Relaxed structures: Pnma BaCO3(001) on Pmc21 AlInN2(010) [wurtzite (10-10)]

1 cell of BaCO3(001) on 2 of AlInN2(010), with [010] along [001]; the film is strained by +4.9% and +0.9% in the plane and −2.4% along its normal. The learned potential PET-MAD placed the film on the substrate, for up to three pairs of terminations. DFT then relaxed up to 6 Å on each side of the interface, with the rest of the substrate held and the rest of the film rigid, and the same atoms of each slab alone.

The interface (16 Al, 10 Ba, 10 C, 16 In, 32 N and 30 O atoms), relaxed in r2SCAN+rVV10:
114
Lattice="0 5.3682 0 -6.5761 0 0 0 0 57.6" pbc="T T F"
N -3.288 3.134 7.231
N 0 3.134 7.231
In -3.29 5.17 7.389
In -0.002 5.17 7.389
Al -4.932 2.661 8.014
Al -1.644 2.661 8.014
N -4.934 0.783 8.253
N -1.646 0.783 8.253
N -4.933 3.475 9.779
N -1.645 3.475 9.779
Al -4.932 5.346 9.994
Al -1.644 5.346 9.994
N -3.289 0.509 10.809
N -0.001 0.509 10.809
In -3.289 2.694 10.873
In -0.001 2.694 10.873
In -3.288 5.364 12.904
In 0 5.364 12.904
N -3.288 3.183 12.984
N 0 3.183 12.984
Al -4.932 2.673 13.847
Al -1.644 2.673 13.847
N -4.932 0.796 14
N -1.644 0.796 14
N -4.932 3.481 15.543
N -1.644 3.481 15.543
Al -4.932 5.357 15.696
Al -1.644 5.357 15.696
N -3.288 0.499 16.559
N 0 0.499 16.559
In -3.288 2.68 16.639
In 0 2.68 16.639
N -3.288 3.183 18.746
N 0 3.183 18.746
In -3.288 5.364 18.666
In 0 5.364 18.666
Al -4.932 2.673 19.609
Al -1.644 2.673 19.609
N -4.932 0.796 19.762
N -1.644 0.796 19.762
N -4.932 3.481 21.306
N -1.644 3.481 21.306
Al -4.932 5.357 21.458
Al -1.644 5.357 21.458
N -3.288 0.499 22.322
N 0 0.499 22.322
In -3.288 2.68 22.401
In 0 2.68 22.401
In -6.561 0.004 24.429
In -3.315 0 24.429
N -6.572 3.191 24.507
N -3.292 3.187 24.513
Al -1.638 2.669 25.347
Al -4.938 2.664 25.364
N -1.652 0.795 25.467
N -4.938 0.79 25.555
N -4.936 3.469 27.09
N -1.632 3.462 27.081
Al -1.646 5.358 27.163
Al -4.951 5.352 27.316
In -3.291 2.535 28.005
N -3.262 0.441 28.089
N -0.059 0.476 28.087
In -6.557 2.572 28.096
O -6.347 3.462 30.161
Ba -1.716 0.035 30.338
O -2.738 2.785 30.264
C -6.51 2.872 31.294
O -6.419 1.609 31.412
C -3.083 2.763 31.503
O -3.358 3.858 32.119
O -3.055 1.664 32.172
O -0.214 3.604 32.33
Ba -5.088 0.17 33.042
Ba -1.898 2.985 34.396
O -0.812 0.349 34.543
O -4.246 1.433 35.347
O -3.805 4.614 35.377
C -0.744 0.344 35.826
C -4.035 0.342 36.019
O -0.95 1.435 36.498
O -0.518 4.615 36.469
O -4.094 0.347 37.309
Ba -5.161 3.025 37.367
Ba -1.814 0.329 38.832
O -2.88 3 38.889
O -6.011 1.92 39.7
O -6.462 4.103 39.73
C -2.94 3.008 40.179
C -6.228 3.008 40.372
O -3.167 4.105 40.817
O -2.731 1.919 40.852
Ba -5.101 0.325 41.719
O -6.168 3 41.662
O -0.807 0.35 43.241
Ba -1.872 3.023 43.184
O -4.246 1.433 44.052
O -3.805 4.614 44.081
C -0.744 0.344 44.531
C -4.035 0.342 44.723
O -0.95 1.435 45.203
O -0.518 4.615 45.174
O -4.116 0.345 46.006
Ba -5.174 3.004 46.083
Ba -1.821 0.299 47.514
O -2.832 2.993 47.53
O -6.292 1.879 48.471
O -6.311 4.108 48.488
C -3.026 2.985 48.813
C -6.221 2.99 49.143
O -3.104 1.857 49.426
O -3.127 4.103 49.439
Ba -5.024 0.308 50.2
O -5.995 2.982 50.395

The strained slab of Pnma BaCO3(001) alone (10 Ba, 10 C and 30 O atoms), relaxed in r2SCAN+rVV10:
50
Lattice="0 5.3682 0 -6.5761 0 0 0 0 33.6" pbc="T T F"
O -2.741 2.996 6.692
Ba -1.775 0.321 6.865
O -6.422 1.875 7.642
O -6.434 4.123 7.626
C -2.957 3.003 7.947
C -6.343 3.004 8.253
O -3.029 1.89 8.618
O -3.04 4.123 8.602
O -6.157 3.014 9.539
Ba -5.136 0.314 9.552
Ba -1.914 3.025 10.989
O -0.856 0.367 11.067
O -4.272 1.456 11.872
O -3.831 4.636 11.901
C -0.77 0.366 12.351
C -4.061 0.365 12.543
O -0.976 1.458 13.023
O -0.545 4.637 12.994
O -4.12 0.37 13.833
Ba -5.187 3.048 13.891
Ba -1.841 0.352 15.357
O -2.906 3.023 15.414
O -6.037 1.943 16.225
O -6.488 4.125 16.254
C -2.966 3.03 16.703
C -6.254 3.031 16.897
O -3.193 4.128 17.342
O -2.757 1.942 17.376
Ba -5.128 0.348 18.244
O -6.194 3.023 18.186
Ba -1.898 3.046 19.709
O -0.833 0.372 19.765
O -4.272 1.456 20.577
O -3.831 4.636 20.606
C -0.77 0.366 21.056
C -4.061 0.365 21.248
O -0.976 1.458 21.727
O -0.545 4.637 21.699
O -4.142 0.368 22.531
Ba -5.2 3.027 22.608
Ba -1.847 0.322 24.039
O -2.858 3.016 24.055
O -6.318 1.901 24.996
O -6.337 4.13 25.013
C -3.053 3.008 25.338
C -6.247 3.012 25.668
O -3.13 1.88 25.951
O -3.154 4.125 25.963
Ba -5.05 0.331 26.725
O -6.021 3.005 26.92
